Relaxed surfaces of Cr2TeSe (P-6m2)

Miller indices refer to the conventional cell with roughly a = 4.0 Å, c = 6.2 Å. A slab's termination, or an adsorbate's site, needn't be the most stable one. Unless it was free, the lattice is the bulk crystal's, which may come from another functional.

A (10-12) slab (10 Cr, 5 Se and 5 Te atoms, net moment 40 μB), relaxed in r2SCAN with the first 6 atoms held:
20
Lattice="3.9436 0 0 0 9.35 0 0 0 24.3861" pbc="T T F"
Se 0 0.517 10.25
Te 1.972 3.528 11.804
Cr 1.972 0.72 12.134
Cr 0 5.506 12.252
Se 1.972 7.372 12.582
Te 0 1.033 14.137
Te 1.972 8.528 7.049
Cr 0 1.034 7.609
Cr 1.972 5.662 7.622
Se 1.972 2.994 7.89
Te 0 6.085 9.505
Cr 0 3.221 9.751
Cr 1.972 8.094 9.801
Cr 1.972 2.959 14.598
Cr 0 7.597 14.617
Se 0 4.904 14.889
Cr 1.972 5.112 16.628
Te 1.972 7.952 16.726
Cr 0 0.756 16.886
Se 1.972 2.472 17.116

A (20-23) slab (32 Cr, 16 Se and 16 Te atoms, net moment 128 μB), relaxed in r2SCAN with the first 24 atoms held:
64
Lattice="7.8872 0 0 1.9718 16.372 0 0 0 24.9352" pbc="T T F"
Cr 1.972 13.406 10.572
Cr 5.915 13.406 10.572
Se 3.944 15.3 10.632
Se 7.887 15.3 10.632
Cr 3.944 8.652 11.136
Cr 7.887 8.652 11.136
Te 3.944 2.13 11.742
Te 7.887 2.13 11.742
Cr 1.972 4.151 11.903
Cr 5.915 4.151 11.903
Se 3.944 6.045 11.964
Se 7.887 6.045 11.964
Cr 1.972 15.769 12.468
Cr 5.915 15.769 12.468
Te 1.972 9.248 13.073
Te 5.915 9.248 13.073
Cr 3.944 11.269 13.235
Cr 7.887 11.269 13.235
Se 1.972 13.163 13.295
Se 5.915 13.163 13.295
Cr 1.972 6.514 13.8
Cr 5.915 6.514 13.8
Te 3.944 16.365 14.405
Te 7.887 16.365 14.405
Te 5.916 13.349 7.711
Te 1.972 13.415 7.714
Cr 7.885 3.159 7.801
Se 7.888 0.697 7.942
Se 3.944 0.715 7.994
Cr 4.004 15.265 8.033
Cr 7.827 15.265 8.034
Cr 1.969 10.76 8.64
Cr 5.918 10.728 8.666
Te 2.032 4.387 9.026
Te 5.854 4.389 9.028
Cr 3.939 6.379 9.224
Cr 7.889 6.275 9.293
Se 1.963 8.203 9.29
Se 5.926 8.186 9.29
Cr 2.053 1.469 9.72
Cr 5.834 1.47 9.719
Te 3.94 11.411 10.471
Te 7.891 11.411 10.474
Cr 7.888 1.972 14.54
Cr 3.943 1.954 14.574
Se 1.976 3.903 14.555
Se 5.912 3.907 14.555
Cr 3.796 13.713 15.328
Cr 8.035 13.712 15.326
Cr 5.914 9.145 15.823
Te 3.945 7.099 15.908
Te 7.887 7.108 15.905
Cr 1.975 9.135 15.877
Se 3.924 10.954 15.872
Se 7.909 10.951 15.871
Cr 7.886 4.371 16.242
Cr 3.945 4.355 16.271
Cr 5.918 12.061 16.906
Cr 1.935 0.219 17.143
Cr 5.95 0.219 17.143
Se 7.887 1.939 17.12
Se 3.943 1.912 17.151
Te 1.971 14.554 17.346
Te 5.914 14.648 17.496

A (10-11) slab (16 Cr, 8 Se and 8 Te atoms, net moment 64 μB), relaxed in r2SCAN with the first 14 atoms held:
32
Lattice="7.5046 0 0 -2.0723 7.6101 0 0 0 26.326" pbc="T T F"
Se -0.392 1.937 11.445
Se -1.429 5.742 11.445
Cr 4.787 3.347 11.734
Cr 3.751 7.152 11.734
Te 3.36 0.915 11.947
Te 2.324 4.72 11.947
Cr 0.896 0.244 13.163
Cr -0.14 4.049 13.163
Se 5.04 3.416 14.456
Se 4.004 7.221 14.456
Cr 3.751 1.021 14.745
Cr 2.715 4.826 14.745
Te 1.288 2.394 14.958
Te 0.251 6.199 14.958
Cr 3.734 1 7.714
Se 1.458 0.417 8.453
Se 0.481 4.203 8.499
Cr 6.736 1.918 8.85
Cr 5.835 5.614 8.797
Te 4.37 3.32 8.859
Te 3.449 7.008 8.864
Cr 1.89 2.616 10.11
Cr 0.918 6.316 10.095
Cr 6.431 1.634 16.318
Cr 5.337 5.657 16.324
Se 4.004 1.065 17.366
Se 2.944 4.92 17.362
Cr 1.78 2.47 17.654
Cr 0.745 6.383 17.725
Te 0.422 0.11 18.201
Cr 4.578 3.305 18.33
Te -0.393 3.977 18.437

A (11-24) slab (18 Cr, 9 Se and 9 Te atoms, net moment 72 μB), relaxed in r2SCAN:
36
Lattice="6.8305 0 0 0 10.1476 0 0 0 24.3317" pbc="T T F"
Te 5.827 5.64 7.079
Se 0.983 0.511 7.339
Cr 0.064 2.957 7.358
Cr 6.811 8.179 7.519
Te 2.379 4.041 8.334
Cr 3.234 1.273 8.416
Cr 3.602 6.558 8.487
Se 4.534 9.095 8.5
Cr 0.05 5.1 9.63
Se 1.285 7.509 9.638
Te 5.545 2.506 9.674
Cr 6.796 10.142 9.656
Cr 3.442 8.535 10.832
Cr 3.334 3.604 10.94
Te 2.237 0.99 11.027
Se 4.578 6.019 10.966
Cr 6.79 6.935 12.087
Cr 6.79 2.052 12.245
Se 1.096 4.493 12.166
Te 5.706 9.567 12.166
Te 2.237 7.997 13.305
Se 4.578 2.968 13.365
Cr 3.334 5.383 13.392
Cr 3.442 0.452 13.499
Se 1.285 1.478 14.693
Cr 0.05 3.887 14.702
Te 5.545 6.481 14.658
Cr 6.796 8.993 14.676
Cr 3.602 2.429 15.845
Se 4.534 10.039 15.832
Cr 3.234 7.714 15.916
Te 2.379 4.946 15.998
Cr 6.811 0.808 16.813
Cr 0.064 6.03 16.974
Se 0.983 8.476 16.993
Te 5.827 3.347 17.252

A (20-21) slab (28 Cr, 14 Se and 14 Te atoms, net moment 112 μB), relaxed in r2SCAN with the first 18 atoms held:
56
Lattice="7.8872 0 0 1.9718 13.2185 0 0 0 25.8275" pbc="T T F"
Cr 1.972 6.906 11.306
Cr 5.915 6.906 11.306
Te 3.944 4.992 11.972
Te 7.887 4.992 11.972
Cr 1.972 9.833 12.089
Cr 5.915 9.833 12.089
Se 1.972 1.613 12.247
Se 5.915 1.613 12.247
Cr 1.972 13.074 12.956
Cr 5.915 13.074 12.956
Te 3.944 11.16 13.622
Te 7.887 11.16 13.622
Cr 3.944 2.783 13.739
Cr 7.887 2.783 13.739
Se 1.972 7.781 13.897
Se 5.915 7.781 13.897
Cr 3.944 6.024 14.605
Cr 7.887 6.024 14.605
Se 1.958 9.454 7.473
Se 5.933 9.454 7.486
Cr 7.884 4.44 7.742
Cr 3.945 7.833 8.13
Cr 7.889 7.769 8.232
Te 2.038 5.928 8.591
Te 5.85 5.933 8.608
Cr 3.929 10.62 8.807
Cr 7.902 10.617 8.804
Se 7.89 2.323 9.007
Se 3.943 2.397 9.023
Cr 2.047 0.752 9.687
Cr 5.84 0.755 9.694
Te 5.917 12.006 10.19
Te 1.971 12.067 10.19
Cr 2.03 3.667 10.383
Cr 5.857 3.666 10.385
Se 3.939 8.641 10.721
Se 7.891 8.65 10.744
Te 5.916 4.093 15.149
Te 1.971 4.116 15.182
Cr 3.874 9.021 15.53
Cr 7.96 9.022 15.531
Se 3.942 0.775 15.656
Se 7.888 0.784 15.663
Cr 3.868 12.213 16.233
Cr 7.965 12.209 16.229
Cr 1.985 2.046 17.069
Cr 5.901 2.029 17.07
Se 3.921 6.751 17.132
Se 7.91 6.751 17.121
Te 1.974 10.394 17.13
Te 5.916 10.614 17.217
Cr 5.916 5.054 17.736
Cr 1.971 5.096 17.817
Cr 5.916 8.057 17.849
Te 7.884 3.249 18.666
Te 3.946 3.26 18.68
